Relaxed structures from a DFT study of CHNH2 adsorbed on N/Ti-terminated TiN(100)

They can include metastable forms and reference structures, such as a clean host or a free molecule. Learned potentials proposed many of the starting structures, and made any amorphous part.

A slab (CH3N49Ti48), relaxed in rev-vdW-DF2 with the first 48 atoms held:
101
Lattice="10.7848 0 0 -4.148 9.9552 0 0 0 22.5" pbc="T T F"
N 0.01 0 6
Ti 2.084 0.415 6
N 4.158 0.83 6
Ti 6.232 1.244 6
N 8.306 1.659 6
Ti -0.405 2.074 6
N 1.669 2.489 6
Ti 3.743 2.904 6
N 5.817 3.318 6
Ti 7.891 3.733 6
N -0.82 4.148 6
Ti 1.254 4.563 6
N 3.328 4.978 6
Ti 5.402 5.392 6
N 7.476 5.807 6
Ti -1.234 6.222 6
N 0.84 6.637 6
Ti 2.914 7.052 6
N 4.988 7.466 6
Ti 7.062 7.881 6
N -1.649 8.296 6
Ti 0.425 8.711 6
N 2.499 9.126 6
Ti 4.573 9.54 6
Ti 0.01 0 8.115
N 2.084 0.415 8.115
Ti 4.158 0.83 8.115
N 6.232 1.244 8.115
Ti 8.306 1.659 8.115
N -0.405 2.074 8.115
Ti 1.669 2.489 8.115
N 3.743 2.904 8.115
Ti 5.817 3.318 8.115
N 7.891 3.733 8.115
Ti -0.82 4.148 8.115
N 1.254 4.563 8.115
Ti 3.328 4.978 8.115
N 5.402 5.392 8.115
Ti 7.476 5.807 8.115
N -1.234 6.222 8.115
Ti 0.84 6.637 8.115
N 2.914 7.052 8.115
Ti 4.988 7.466 8.115
N 7.062 7.881 8.115
Ti -1.649 8.296 8.115
N 0.425 8.711 8.115
Ti 2.499 9.126 8.115
N 4.573 9.54 8.115
Ti 2.07 0.394 10.234
N 4.156 0.829 10.241
Ti 6.235 1.244 10.21
N 8.304 1.66 10.239
Ti -0.407 2.059 10.216
N 1.67 2.49 10.236
Ti 3.747 2.909 10.208
N 5.816 3.313 10.235
Ti 7.886 3.734 10.222
N -0.819 4.151 10.238
Ti 1.254 4.569 10.208
N 3.326 4.976 10.235
Ti 5.404 5.392 10.227
N 7.477 5.809 10.234
Ti -1.242 6.246 10.226
N 0.841 6.637 10.242
Ti 2.919 7.049 10.226
N 4.995 7.467 10.24
Ti 7.079 7.892 10.235
Ti 0.42 8.705 10.202
N 2.503 9.127 10.24
Ti 4.6 9.542 10.235
N -4.137 9.953 10.246
N -1.651 8.296 10.262
Ti 4.165 0.841 12.227
Ti 8.282 1.669 12.234
Ti 1.688 2.505 12.221
Ti 5.802 3.303 12.229
Ti -0.803 4.139 12.226
Ti 3.32 4.963 12.23
Ti 7.48 5.702 12.218
Ti 0.854 6.628 12.236
Ti 4.901 7.433 12.224
Ti 2.492 9.134 12.228
Ti -0.026 0.124 12.298
Ti -1.573 8.31 12.328
N 2.094 0.438 12.355
N 6.229 1.242 12.386
N -0.406 2.091 12.403
N 3.742 2.902 12.382
N 7.89 3.717 12.395
N 1.255 4.564 12.382
N 5.4 5.386 12.395
N -1.237 6.206 12.379
N 2.903 7.048 12.399
N 0.428 8.713 12.393
N 4.566 9.532 12.393
N 7.047 7.83 12.494
C -3.149 8.11 13.799
N -3.759 9.337 14.369
H 7.603 7.254 14.505
H -3.074 9.888 14.892
H 6.214 9.155 14.971

A slab (CH3N49Ti48), relaxed in rev-vdW-DF2 with the first 48 atoms held:
101
Lattice="10.7848 0 0 -4.148 9.9552 0 0 0 22.5" pbc="T T F"
N 0.01 0 6
Ti 2.084 0.415 6
N 4.158 0.83 6
Ti 6.232 1.244 6
N 8.306 1.659 6
Ti -0.405 2.074 6
N 1.669 2.489 6
Ti 3.743 2.904 6
N 5.817 3.318 6
Ti 7.891 3.733 6
N -0.82 4.148 6
Ti 1.254 4.563 6
N 3.328 4.978 6
Ti 5.402 5.392 6
N 7.476 5.807 6
Ti -1.234 6.222 6
N 0.84 6.637 6
Ti 2.914 7.052 6
N 4.988 7.466 6
Ti 7.062 7.881 6
N -1.649 8.296 6
Ti 0.425 8.711 6
N 2.499 9.126 6
Ti 4.573 9.54 6
Ti 0.01 0 8.115
N 2.084 0.415 8.115
Ti 4.158 0.83 8.115
N 6.232 1.244 8.115
Ti 8.306 1.659 8.115
N -0.405 2.074 8.115
Ti 1.669 2.489 8.115
N 3.743 2.904 8.115
Ti 5.817 3.318 8.115
N 7.891 3.733 8.115
Ti -0.82 4.148 8.115
N 1.254 4.563 8.115
Ti 3.328 4.978 8.115
N 5.402 5.392 8.115
Ti 7.476 5.807 8.115
N -1.234 6.222 8.115
Ti 0.84 6.637 8.115
N 2.914 7.052 8.115
Ti 4.988 7.466 8.115
N 7.062 7.881 8.115
Ti -1.649 8.296 8.115
N 0.425 8.711 8.115
Ti 2.499 9.126 8.115
N 4.573 9.54 8.115
N 0.01 0.001 10.232
Ti 2.048 0.403 10.242
N 4.153 0.827 10.242
Ti 6.24 1.25 10.214
N 8.309 1.657 10.248
Ti -0.404 2.043 10.227
N 1.669 2.488 10.25
Ti 3.75 2.908 10.217
N 5.818 3.317 10.24
Ti 7.888 3.723 10.221
N -0.82 4.144 10.245
Ti 1.257 4.567 10.222
N 3.328 4.977 10.242
Ti 5.399 5.386 10.221
N 7.476 5.813 10.245
Ti -1.232 6.232 10.219
N 0.839 6.636 10.24
Ti 2.907 7.047 10.219
N 4.988 7.467 10.245
Ti 7.06 7.913 10.234
N -1.653 8.297 10.244
Ti 0.416 8.704 10.216
N 2.503 9.127 10.242
Ti 4.609 9.554 10.241
Ti 4.158 0.828 12.229
Ti 8.299 1.662 12.242
Ti 1.675 2.495 12.241
Ti 5.817 3.317 12.235
Ti -0.819 4.151 12.232
Ti 3.328 4.975 12.236
Ti 7.477 5.796 12.231
Ti 0.84 6.634 12.235
Ti 4.977 7.461 12.234
Ti -1.639 8.294 12.236
Ti 2.498 9.124 12.229
Ti 0.005 0.029 12.403
N 2.12 0.418 12.373
N 6.231 1.243 12.386
N -0.407 2.092 12.376
N 3.744 2.903 12.388
N 7.891 3.735 12.39
N 1.254 4.563 12.39
N 5.402 5.392 12.391
N -1.236 6.221 12.39
N 2.913 7.05 12.387
N 7.062 7.867 12.402
N 0.426 8.71 12.385
N 4.537 9.528 12.371
C -0.002 0.024 14.552
H 7.046 8.016 14.82
H -0.192 0.909 15.186
N 6.862 8.902 15.298
H 6.86 8.888 16.318
